Relaxed structures: amorphous SiO2/HfO2 with an oxide layer of 50% In and 50% P

Each slab has the added oxide between SiO2 below and HfO2 above. Learned potentials melted, quenched and relaxed it. DFT then relaxed only its middle, for up to 12 steps.

A slab (Hf24In4O112P4Si24), relaxed in r2SCAN:
168
Lattice="10.5 0 0 0 10.5 0 0 0 30" pbc="T T F"
O 6.674 5.241 5.345
O 9.338 4.465 5.486
O 5.724 2.921 5.59
O 8.583 6.984 5.575
O 5.652 0.36 5.719
O 3.814 4.537 5.8
O 0.122 8.522 5.817
O 7.84 9.416 5.813
O 0.932 2.723 5.862
Si 5.435 4.437 6.044
Si 8.158 5.497 5.975
O 5.369 8.294 5.965
O 1.144 0.239 6.06
O 3.397 1.702 6.153
O 3.029 6.829 6.181
Si 9.041 8.372 6.231
Si 5.002 1.686 6.335
Si 0.051 3.935 6.44
Si 6.322 9.556 6.379
Si 1.845 1.586 6.562
O 1.177 5.092 6.662
O 2.973 9.179 6.707
Si 1.333 9.261 6.664
Si 2.759 5.348 6.763
Si 4.019 7.942 6.797
O 5.596 4.886 7.606
O 8.157 5.403 7.602
O 9.838 3.473 7.834
O 5.412 1.902 7.881
O 8.956 8.503 7.853
O 6.14 9.698 7.997
O 1.737 1.59 8.182
O 4.577 7.365 8.234
O 0.969 8.95 8.22
O 3.217 5.222 8.346
Si 8.679 4.283 8.653
Si 4.744 5.787 8.659
O 9.903 0.354 8.915
Si 9.995 9.21 8.865
O 7.448 3.324 9.111
Si 6.224 2.305 9.175
Si 0.739 1.232 9.422
Si 5.935 10 9.599
O 6.71 0.916 9.841
O 5.039 2.958 10.042
O 9.071 5.111 9.967
O 4.356 10.179 10.032
O 5.264 5.715 10.142
O 0.041 2.453 10.261
O 10.024 8.521 10.313
O 1.791 0.486 10.427
O 6.664 9.017 10.683
Si 3.241 0.211 11.114
Si 8.678 5.291 11.533
Si 4.916 2.721 11.617
Si 5.448 5.484 11.736
Si 10.065 2.587 11.81
O 3.874 1.534 11.883
O 7.091 5.362 11.885
Si 9.917 8.131 11.887
O 8.798 1.501 12.019
O 9.465 6.589 12.041
O 6.479 2.489 12.113
O 9.336 3.977 12.241
O 4.64 4.145 12.255
Si 7.11 9.153 12.272
O 2.977 9.687 12.319
O 8.71 9.041 12.449
O 4.682 6.556 12.587
O 0.805 2.255 12.713
O 0.774 8.362 12.72
O 6.806 0.206 12.782
P 7.479 1.57 12.825
O 6.301 8.303 13.29
Si 2.015 9.093 13.505
O 7.693 2.042 14.232
Hf 4.824 7.419 14.356
O 3 8.161 14.395
In 1.15 1.645 14.561
O 1.446 10.154 14.583
In 8.43 3.567 15.442
O 8.239 5.522 15.55
O 4.45 5.813 15.547
O 10.167 2.51 15.785
O 2.309 2.617 15.913
O 5.961 8.195 15.865
O 5.038 3.656 16.641
O 4.104 10.36 16.748
P 4.726 5.14 16.905
In 3.909 1.975 17.027
O 0.85 4.927 17.05
O 6.838 0.524 17.275
O 7.655 2.892 17.257
Hf 0.812 2.826 17.439
In 7.831 6.326 17.353
Hf 5.803 9.242 17.398
O 1.456 7.42 17.462
Hf 2.492 9.313 17.534
O 5.862 5.855 17.621
O 1.711 0.756 17.797
O 3.531 5.3 17.873
P 7.681 1.576 17.982
P 0.794 6.145 17.967
O 9.117 1.084 18.278
O 9.8 6.421 18.327
O 4.238 8.296 18.275
O 7.508 8.264 18.324
O 2.464 3.044 18.608
O 4.442 1.412 19.01
O 10.238 3.344 19.18
O 7.853 5.119 19.196
O 1.216 5.673 19.43
O 2.361 9.413 19.44
O 7.139 1.782 19.461
Hf 2.39 1.217 19.805
Hf 3.197 4.696 19.804
O 5.139 4.228 19.972
O 5.895 9.728 20.018
Hf 9.639 5.047 20.122
Hf 9.334 1.635 20.331
Hf 4.069 8.466 20.302
Hf 7.59 8.522 20.287
O 0.596 0.935 20.355
O 5.963 7.219 20.498
Hf 5.477 1.118 20.56
Hf 6.523 5.339 20.648
O 3.332 6.684 20.829
O 8.422 10.313 20.908
O 3.7 0.013 21.026
O 2.967 3.059 20.968
O 8.539 3.483 21.027
O 8.53 6.785 20.959
O 4.675 1.572 22.57
O 9.926 1.58 22.574
O 4.669 5.075 22.565
O 9.92 5.089 22.571
O 4.676 8.57 22.573
O 9.928 8.594 22.581
O 2.145 1.578 22.766
O 7.395 1.579 22.77
O 2.14 5.078 22.758
O 7.392 5.084 22.764
O 2.146 8.581 22.769
O 7.398 8.583 22.776
Hf 3.256 3.329 23.047
Hf 3.26 6.827 23.048
Hf 8.505 3.333 23.051
Hf 8.51 6.833 23.061
Hf 3.261 10.329 23.053
Hf 8.514 10.333 23.065
Hf 0.672 1.582 24.159
Hf 5.921 1.576 24.157
Hf 0.672 5.082 24.154
Hf 5.918 5.077 24.153
Hf 0.678 8.583 24.164
Hf 5.923 8.576 24.161
O 4.62 3.328 24.523
O 9.871 3.34 24.525
O 4.625 6.821 24.526
O 9.879 6.837 24.534
O 4.626 10.325 24.531
O 9.877 10.341 24.545
O 1.815 3.332 24.576
O 7.063 3.329 24.576
O 1.822 6.827 24.575
O 7.067 6.826 24.585
O 1.821 10.333 24.581
O 7.067 10.33 24.587

A slab (Hf24In4O112P4Si24), relaxed in r2SCAN:
168
Lattice="10.5 0 0 0 10.5 0 0 0 30" pbc="T T F"
O 9.456 5.36 5.4
O 6.75 5.894 5.421
O 4.896 7.964 5.396
O 4.37 0.25 5.696
O 0.571 7.324 5.696
O 1.628 4.806 5.782
O 2.514 9.02 5.797
O 4.18 5.397 5.854
Si 5.356 6.507 6.015
O 3.513 2.834 6.141
Si 0.357 5.767 6.135
Si 4.083 9.208 6.12
O 6.089 2.103 6.163
Si 8.049 5.33 6.227
O 0.042 10.028 6.15
Si 1.043 8.726 6.357
Si 4.574 1.642 6.514
Si 3.06 4.377 6.455
O 7.927 3.803 6.735
O 8.487 1.21 6.932
Si 7.349 2.369 7.143
Si 9.803 0.37 7.354
O 8.207 6.273 7.547
O 5.62 6.753 7.597
O 4.476 9.098 7.701
O 0.142 5.611 7.756
O 1.114 8.47 7.949
O 4.504 1.344 8.119
O 0.369 1.413 8.059
O 2.906 4.525 8.078
Si 4.758 7.742 8.535
O 9.441 9.755 8.483
O 6.78 2.412 8.68
Si 9.351 6.058 8.661
O 3.315 7.041 8.701
Si 0.017 8.71 9.107
Si 2.94 5.593 9.29
Si 5.49 1.669 9.366
O 9.673 7.402 9.482
Si 0.358 1.787 9.627
O 8.853 5.031 9.806
O 5.492 7.973 9.945
O 0.256 3.361 9.974
O 6.127 0.449 10.244
O 1.593 5.844 10.162
O 9.52 1.121 10.287
O 4.082 5.156 10.352
O 0.877 9.188 10.377
O 1.643 1.261 10.46
O 4.58 2.463 10.451
Si 9.679 4.176 10.894
O 3.381 8.539 11.325
Si 4.949 8.118 11.47
Si 1.815 8.811 11.647
O 8.713 3.142 11.705
Si 9.127 1.565 11.794
Si 1.31 5.959 11.769
Si 6.351 0.261 11.851
O 10.472 5.08 11.99
Si 4.161 5.32 11.969
Si 1.591 1.158 12.087
Si 4.377 2.45 12.069
O 5.017 6.68 12.242
O 5.878 9.241 12.2
O 7.902 0.614 12.282
O 1.109 7.489 12.256
O 2.635 5.418 12.529
O 5.392 1.319 12.643
O 0.069 1.528 12.614
O 2.849 2.083 12.562
O 4.767 3.946 12.582
O 1.816 10.131 12.592
O 2.669 8.215 14.706
O 9.332 7.191 14.802
O 4.586 6.713 15.173
O 2.265 5.842 15.623
P 3.17 7.075 15.593
O 10.079 4.927 15.903
In 9.74 8.996 15.877
O 7.702 9.635 15.859
O 4.647 4.078 16.026
P 9.2 6.19 15.963
O 5.108 9.741 15.986
In 2.947 9.837 16.059
O 0.907 10.119 16.114
O 7.788 5.668 16.156
In 5.792 5.839 16.548
P 6.431 9.414 16.726
O 3.507 1.874 16.886
P 4.629 2.944 17.03
In 1.255 4.817 17.05
O 3.164 7.713 17.049
O 9.81 7.109 17.133
O 6.048 2.396 17.169
O 6.448 7.894 17.163
O 6.533 10.238 18.011
O 4.214 3.572 18.428
O 1.235 3.347 18.541
O 5.177 5.938 18.637
O 8.448 3.13 18.847
O 1.394 5.955 18.801
O 8.686 0.673 18.882
Hf 6.859 1.696 18.917
O 1.298 8.485 18.939
O 1.343 0.805 18.951
O 8.423 8.469 18.985
O 8.333 5.974 19.092
O 4.815 8.449 19.115
O 4.781 1.064 19.22
Hf 3.003 1.988 19.218
Hf 3.054 7.465 19.196
Hf 10.14 2.035 19.285
Hf 10.066 7.317 19.284
Hf 6.665 7.42 19.287
O 6.412 3.447 20.204
Hf 4.847 4.689 20.289
Hf 8.233 4.52 20.378
Hf 1.344 4.676 20.45
Hf 1.335 9.902 20.471
Hf 8.408 9.878 20.467
Hf 4.884 9.957 20.468
O 3.044 3.511 20.593
O 10.162 3.524 20.666
O 3.159 6.073 20.748
O 3.059 8.823 20.718
O 6.756 0.785 20.815
O 6.643 8.779 20.779
O 10.122 8.762 20.782
O 3.012 0.803 20.926
O 10.137 0.827 20.933
O 6.502 5.974 20.884
O 10.252 6.06 20.882
O 1.366 4.896 22.551
O 4.873 4.897 22.553
O 8.367 4.893 22.555
O 1.366 10.146 22.551
O 4.876 10.146 22.552
O 8.367 10.144 22.555
O 1.365 2.169 22.744
O 4.868 2.171 22.745
O 1.368 7.42 22.743
O 4.87 7.421 22.747
O 8.368 7.419 22.749
O 8.365 2.169 22.751
Hf 3.118 1.057 23.035
Hf 6.617 1.053 23.04
Hf 10.116 1.054 23.038
Hf 3.119 6.306 23.035
Hf 6.619 6.304 23.039
Hf 10.117 6.305 23.037
Hf 1.367 3.64 24.133
Hf 4.868 3.64 24.135
Hf 8.367 3.64 24.138
Hf 1.369 8.89 24.133
Hf 4.871 8.89 24.136
Hf 8.37 8.889 24.138
O 3.117 4.933 24.505
O 6.617 4.93 24.512
O 10.116 4.932 24.509
O 3.119 10.183 24.503
O 6.618 10.18 24.514
O 10.118 10.182 24.51
O 3.116 2.492 24.559
O 6.615 2.49 24.565
O 10.118 2.492 24.562
O 3.119 7.742 24.56
O 6.619 7.739 24.564
O 10.121 7.742 24.561

A slab (Hf24In4O112P4Si24), relaxed in r2SCAN:
168
Lattice="10.5 0 0 0 10.5 0 0 0 30" pbc="T T F"
O 3.771 7.743 5.389
O 9.585 5.311 5.493
O 9.465 2.635 5.616
O 9.933 0.17 5.668
O 1.26 6.575 5.667
O 5.697 9.625 5.67
O 1.648 9.165 5.767
O 7.476 1.032 6.03
O 9.752 8.157 6.046
Si 2.315 7.725 6.086
Si 10.224 6.617 6.231
O 6.062 6.858 6.161
Si 5.131 8.196 6.176
Si 9.016 1.282 6.384
O 4.958 1.707 6.367
Si 9.757 3.975 6.421
Si 0.182 9.459 6.383
Si 6.038 0.501 6.493
O 5.662 4.224 6.735
O 0.708 3.971 7.138
Si 4.71 3.021 7.305
O 3.136 3.356 7.333
Si 5.891 5.716 7.335
O 8.655 4.036 7.61
O 2.402 7.455 7.696
O 4.741 8.423 7.747
O 9.818 6.382 7.803
O 9.345 1.273 8.005
O 0.458 9.829 7.959
O 6.136 0.165 8.053
Si 1.774 3.389 8.203
O 4.539 5.926 8.226
O 7.151 5.95 8.324
Si 8.667 5.42 8.444
Si 3.788 7.325 8.503
O 1.317 1.88 8.634
Si 0.189 0.711 8.793
O 5.104 2.772 8.849
Si 6.106 10.271 9.619
O 2.018 4.074 9.65
O 9.057 5.317 9.956
O 7.446 9.428 10.026
O 3.251 7.285 10.06
Si 6.05 2.719 10.155
O 7.608 3.193 10.178
O 4.774 9.654 10.306
O 0.08 0.469 10.356
O 6.175 1.161 10.569
O 0.959 8.534 10.689
O 10.306 3.4 10.933
Si 8.826 4.019 10.856
Si 1.17 4.325 11.02
O 1.05 5.928 11.001
Si 1.944 7.299 11.078
O 5.215 3.616 11.207
O 8.232 7.285 11.418
Si 7.917 8.884 11.511
Si 0.309 9.812 11.463
O 9.316 9.511 11.994
O 6.178 5.948 12.185
O 8.399 4.644 12.278
In 5.104 10.146 12.277
Si 5.295 4.654 12.425
Si 7.768 6.142 12.42
O 1.724 3.855 12.485
O 2.332 7.406 12.642
O 6.807 9.162 12.617
O 1.209 10.241 12.727
O 3.874 5.151 12.937
O 5.495 1.213 13.654
O 5.91 3.721 13.666
Si 2.763 4.218 13.661
O 3.936 9.314 13.828
O 3.583 2.765 13.934
O 8.109 6.539 13.938
In 1.652 8.716 13.999
P 5.081 2.518 14.25
O 2.354 4.77 15.089
P 4.38 8.851 15.218
O 9.285 4.563 15.329
O 5.699 8.13 15.341
Si 8.409 5.879 15.358
O 3.187 7.948 15.732
O 0.335 8.97 15.652
O 5.336 2.654 15.752
O 0.766 6.602 16.128
O 8.942 7.281 16.148
O 8.166 1.206 16.204
O 7.006 5.701 16.193
O 4.287 10.041 16.209
In 9.344 2.929 16.466
P 10.419 7.786 16.544
Hf 2.535 5.802 16.85
Hf 5.93 4.044 17.068
O 4.497 5.359 17.125
Hf 6.781 7.663 17.129
O 7.602 9.481 17.214
O 0.283 1.906 17.328
P 7.613 0.499 17.428
O 6.249 1.011 17.82
Hf 3.392 9.14 17.806
O 7.872 3.566 17.907
O 10.367 8.098 18.026
O 1.576 4.751 18.165
O 2.398 7.467 18.253
O 5.189 8.015 18.297
O 7.842 6.831 18.542
O 1.745 10.001 18.627
O 8.576 0.779 18.683
O 5.248 3.313 18.764
Hf 0.449 1.026 19.017
O 4.155 10.085 19.398
In 5.277 1.258 19.672
O 1.542 2.426 19.757
Hf 1.168 8.325 19.809
Hf 8.255 3.267 19.868
Hf 1.346 4.291 20.037
O 9.728 4.652 20.054
O 10.242 9.834 20.243
Hf 8.385 6.319 20.283
Hf 5.102 8.547 20.337
O 6.982 4.746 20.408
O 6.604 9.983 20.376
Hf 4.791 4.177 20.498
O 3.124 5.106 20.48
O 9.668 1.877 20.643
Hf 8.45 0.078 20.733
O 6.96 1.989 20.811
O 3.883 2.39 20.77
O 10.239 7.211 20.757
O 3.164 7.938 20.758
O 6.719 7.381 20.887
O 1.493 3.6 22.442
O 4.998 3.599 22.436
O 8.497 3.6 22.439
O 1.498 8.851 22.452
O 5 8.852 22.452
O 8.501 8.854 22.453
O 1.497 1.073 22.639
O 4.997 1.072 22.639
O 8.497 1.073 22.646
O 1.499 6.325 22.64
O 4.999 6.325 22.635
O 8.498 6.328 22.641
Hf 3.247 2.189 22.922
Hf 6.747 2.188 22.924
Hf 10.246 2.191 22.928
Hf 3.249 7.442 22.933
Hf 6.748 7.443 22.932
Hf 10.249 7.443 22.934
Hf 1.497 4.854 24.026
Hf 4.997 4.852 24.021
Hf 8.496 4.852 24.024
Hf 1.497 10.107 24.035
Hf 4.997 10.107 24.036
Hf 8.498 10.105 24.039
O 3.248 3.561 24.391
O 6.746 3.558 24.393
O 10.244 3.56 24.399
O 3.247 8.813 24.406
O 6.749 8.81 24.408
O 10.25 8.813 24.409
O 3.247 0.756 24.457
O 6.744 0.754 24.46
O 10.248 0.756 24.46
O 3.249 6.001 24.454
O 6.745 6 24.453
O 10.247 6.001 24.454

A slab (Hf24In4O112P4Si24), relaxed in r2SCAN:
168
Lattice="10.5 0 0 0 10.5 0 0 0 30" pbc="T T F"
O 0.125 0.099 5.397
O 0.422 7.996 5.455
O 2.744 9.601 5.604
O 8.546 9.056 5.701
O 8.246 1.367 5.822
Si 1.164 9.407 5.863
O 7.656 3.997 6.006
O 8.871 6.288 5.964
Si 9.131 0.048 6.104
Si 9.46 7.758 6.184
O 6.388 6.367 6.541
O 4.395 0.877 6.554
O 4.925 8.612 6.619
Si 7.702 5.45 6.74
Si 7.792 2.586 6.811
Si 3.871 9.848 6.789
O 3.899 6.18 7.261
Si 5.206 7.167 7.302
O 3.931 3.467 7.365
O 6.352 2.299 7.465
O 1.158 9.436 7.474
Si 4.771 2.083 7.597
O 9.299 10.493 7.733
O 9.624 7.905 7.82
O 8.867 2.793 8.022
Si 3.706 4.853 8.197
O 7.91 5.144 8.346
Si 10.282 9.322 8.281
O 3.472 9.816 8.377
O 2.251 5.004 8.896
O 5.641 7.363 8.867
O 4.45 1.598 9.11
Si 8.786 3.986 9.133
Si 3.328 0.47 9.54
O 1.783 1.026 9.621
O 10.346 4.099 9.555
O 4.468 4.715 9.758
O 0.047 9.565 9.86
Si 1.223 4.757 10.053
Si 5.576 7.973 10.327
O 6.028 9.554 10.346
O 9.722 1.501 10.404
O 7.97 3.533 10.424
Si 0.489 0.514 10.496
O 0.708 6.202 10.543
O 4.015 7.809 10.773
O 3.59 10.459 11.043
O 2.234 4.006 11.118
Si 8.542 2.249 11.234
O 6.731 7.238 11.229
O 7.273 1.27 11.347
Si 3.807 4.524 11.296
Si 6.681 10.323 11.625
O 0.859 0.38 12.066
Si 0.308 6.494 12.073
O 9.381 7.257 12.107
O 3.69 5.867 12.242
Si 3.208 7.414 12.158
O 7.906 9.404 12.157
O 4.611 3.487 12.303
Si 7.872 7.783 12.255
O 1.597 7.402 12.514
O 9.151 2.8 12.596
Si 3.92 10.225 12.612
O 0.148 5.08 12.843
O 5.53 10.456 12.787
O 3.659 8.682 13.096
Si 1.424 1.109 13.405
O 3.014 0.764 13.461
O 1.076 2.68 13.498
Si 10.225 3.633 13.482
O 6.327 4.855 13.627
P 5.438 3.695 13.691
O 7.334 7.422 13.726
O 6.182 2.335 13.911
O 0.748 0.364 14.691
O 4.356 3.726 14.84
O 9.535 3.825 14.887
O 8.825 0.853 15.115
P 6.961 7.915 15.137
Hf 6.776 0.991 15.247
O 6.969 9.427 15.206
O 5.572 7.348 15.415
O 4.833 0.427 15.843
P 10.161 0.578 15.811
O 8.041 7.337 16.046
O 10.15 9.695 16.501
O 0.129 5.973 16.578
O 0.065 1.76 16.688
In 10.168 3.956 16.75
In 4.545 4.242 16.789
O 6.865 1.989 16.881
O 3.274 5.905 16.971
In 4.331 7.683 16.992
Hf 9.846 7.657 16.957
P 3.979 0.396 17.083
O 3.125 9.567 17.082
O 3.13 1.655 17.264
O 6.025 4.224 18.326
O 4.826 0.238 18.37
O 5.827 7.293 18.4
O 0.947 4.002 18.471
O 8.763 4.025 18.464
O 0.836 7.748 18.46
O 8.787 7.316 18.582
O 8.685 0.783 18.733
Hf 7.527 2.36 18.743
O 3.445 3.974 18.659
O 1.207 0.526 18.885
Hf 2.188 5.792 18.864
In 7.31 5.862 18.893
Hf 2.063 2.353 19.047
O 3.32 7.594 18.963
Hf 2.039 9.242 19.146
O 5.969 2.212 20.073
Hf 9.939 0.512 20.225
Hf 4.812 4.019 20.205
Hf 9.977 4.104 20.239
O 0.648 5.846 20.235
Hf 4.944 7.522 20.248
Hf 9.895 7.609 20.272
Hf 5.071 0.352 20.387
O 0.607 2.393 20.451
O 5.899 5.726 20.531
O 6.005 9.194 20.514
O 3.402 2.243 20.589
O 3.338 5.645 20.585
O 0.693 9.21 20.572
O 3.42 9.519 20.625
O 8.595 2.459 20.678
O 8.639 5.771 20.687
O 8.752 9.302 20.732
O 4.512 0.551 22.333
O 9.764 0.553 22.345
O 4.512 4.058 22.338
O 9.763 4.055 22.346
O 9.764 7.55 22.345
O 4.511 7.551 22.335
O 1.985 0.551 22.531
O 7.236 0.552 22.535
O 1.982 4.055 22.525
O 7.237 4.053 22.535
O 1.981 7.549 22.531
O 7.236 7.553 22.537
Hf 3.101 2.304 22.813
Hf 8.354 2.302 22.825
Hf 3.102 5.802 22.817
Hf 8.354 5.804 22.829
Hf 3.1 9.3 22.815
Hf 8.352 9.303 22.827
Hf 0.519 0.551 23.926
Hf 5.762 0.551 23.919
Hf 0.52 4.052 23.926
Hf 5.766 4.053 23.922
Hf 0.517 7.55 23.929
Hf 5.761 7.552 23.923
O 1.666 2.305 24.342
O 4.469 2.303 24.287
O 6.91 2.302 24.346
O 9.723 2.302 24.299
O 1.666 5.798 24.349
O 4.468 5.811 24.296
O 9.721 5.808 24.305
O 1.667 9.299 24.348
O 4.469 9.304 24.288
O 9.725 9.304 24.298
O 6.91 5.801 24.351
O 6.91 9.303 24.351

A slab (Hf24In4O112P4Si24), relaxed in r2SCAN:
168
Lattice="10.5 0 0 0 10.5 0 0 0 30" pbc="T T F"
O 7.008 1.477 5.475
O 7.602 4.289 5.508
O 7.91 9.407 5.56
O 3.692 1.853 5.675
O 8.846 6.849 5.733
O 3.615 4.779 5.776
O 2.352 7.379 5.851
O 5.194 10.15 5.879
O 0.074 8.82 6.083
Si 6.789 10.482 6.119
Si 7.038 2.917 6.245
O 2.514 9.981 6.177
Si 9.007 8.393 6.286
Si 3.836 0.393 6.429
Si 3.943 3.288 6.43
Si 7.943 5.652 6.38
Si 2.973 6.073 6.598
Si 1.629 8.667 6.571
O 6.534 6.389 6.692
O 5.534 3.272 6.785
O 1.665 5.462 7.349
O 8.116 2.613 7.411
O 4.109 6.675 7.604
O 2.869 3.189 7.659
O 8.678 5.124 7.744
O 6.96 10.434 7.74
O 8.649 8.45 7.884
O 3.984 0.674 8.034
O 0.127 3.354 7.963
Si 5.672 6.67 8.024
Si 1.584 4.051 8.127
O 1.655 8.47 8.197
Si 9.042 3.619 8.259
O 6.181 8.06 8.719
Si 7.398 9.168 8.66
O 5.913 5.393 8.992
Si 3.393 0.14 9.439
O 1.758 0.253 9.515
Si 2.433 8.069 9.541
O 3.752 9.049 9.515
O 2.831 6.501 9.652
O 1.763 4.211 9.771
O 8.851 3.583 9.864
O 7.745 9.627 10.137
O 10.342 1.564 10.447
Si 2.769 5.184 10.586
Si 5.556 5.582 10.632
Si 0.754 0.278 10.802
O 3.931 0.867 10.791
O 4.263 4.57 10.799
O 1.789 8.338 10.991
Si 9.528 2.771 11.08
O 10.155 9.61 11.063
O 5.073 7.015 11.209
Si 8.652 9.146 11.383
O 6.897 5.329 11.536
O 8.45 7.569 11.686
O 8.284 2.158 11.982
O 1.656 0.596 12.119
O 2.283 5.74 12.064
In 3.455 7.806 12.108
O 10.385 3.588 12.188
Si 3.276 0.528 12.268
Si 7.711 6.356 12.526
O 8.089 9.976 12.65
O 3.802 9.627 12.841
In 0.502 5.622 13.033
Si 7.901 1.004 13.055
O 8.933 5.477 13.143
O 6.36 1.256 13.397
O 3.773 1.639 13.377
O 6.857 6.928 13.786
In 9.207 3.436 13.996
O 0.648 7.358 14.221
Si 5.056 1.389 14.301
O 8.839 1.337 14.35
O 0.369 4.389 14.803
O 7.45 3.815 14.973
O 2.858 5.075 15.124
O 9.784 9.314 15.096
O 5.01 10.468 15.135
O 3.573 8.313 15.289
O 5.289 2.619 15.374
P 10.3 7.906 15.377
O 9.101 6.955 15.692
Hf 7.059 7.085 15.739
Si 1.616 4.289 15.849
O 2.684 0.14 15.896
P 3.869 9.717 15.887
P 6.673 3.037 16.039
O 6.984 8.927 16.101
In 8.339 10.495 16.059
O 1.758 2.776 16.33
O 5.238 6.175 16.269
Hf 3.322 6.571 16.332
O 7.319 1.77 16.58
O 0.717 7.99 16.63
O 1.483 5.361 17.118
O 6.455 4.033 17.161
O 4.373 9.445 17.313
Hf 2.398 1.418 17.616
O 4.48 1.553 18.012
O 8.918 10.112 18.088
O 3.882 4.136 18.252
O 3.965 6.924 18.308
O 6.617 7.106 18.279
O 1.355 10.384 18.261
O 9.553 3.964 18.377
Hf 5.467 5.285 18.424
Hf 0.138 8.912 18.448
O 9.371 7.027 18.493
Hf 0.216 5.525 18.752
Hf 5.47 8.693 18.849
P 5.417 1.609 19.21
O 1.82 2.392 19.213
O 6.121 0.22 19.302
O 6.58 2.587 19.288
O 1.317 7.52 19.262
O 7.031 5.151 19.803
Hf 8.393 3.565 19.901
Hf 3.046 3.637 19.984
Hf 8.045 6.918 19.956
Hf 8.259 10.411 19.999
O 1.759 5.168 20.058
Hf 2.971 6.918 20.103
O 7.066 8.689 20.184
O 9.118 1.722 20.399
O 4.496 1.93 20.418
O 4.265 8.54 20.38
O 9.656 8.984 20.378
O 9.506 5.328 20.519
O 4.391 5.37 20.451
O 3.119 0.046 22.131
O 8.369 0.029 22.131
O 3.12 3.54 22.124
O 8.369 3.53 22.125
O 3.119 7.049 22.128
O 8.369 7.033 22.129
O 0.399 0.04 22.326
O 5.649 0.038 22.324
O 0.398 3.537 22.326
O 5.648 3.537 22.32
O 0.396 7.042 22.328
O 5.648 7.041 22.322
Hf 4.533 1.788 22.61
Hf 9.784 1.787 22.612
Hf 4.537 5.289 22.606
Hf 9.786 5.286 22.611
Hf 4.532 8.79 22.613
Hf 9.782 8.789 22.615
Hf 1.869 0.042 23.718
Hf 7.118 0.033 23.715
Hf 1.874 3.54 23.713
Hf 7.121 3.532 23.71
Hf 1.871 7.043 23.715
Hf 7.119 7.033 23.713
O 0.723 1.792 24.142
O 3.167 1.796 24.086
O 5.972 1.786 24.137
O 8.413 1.781 24.083
O 0.729 5.292 24.137
O 3.17 5.293 24.079
O 5.976 5.286 24.134
O 8.418 5.277 24.083
O 0.722 8.794 24.144
O 3.164 8.794 24.088
O 5.971 8.786 24.141
O 8.413 8.778 24.089
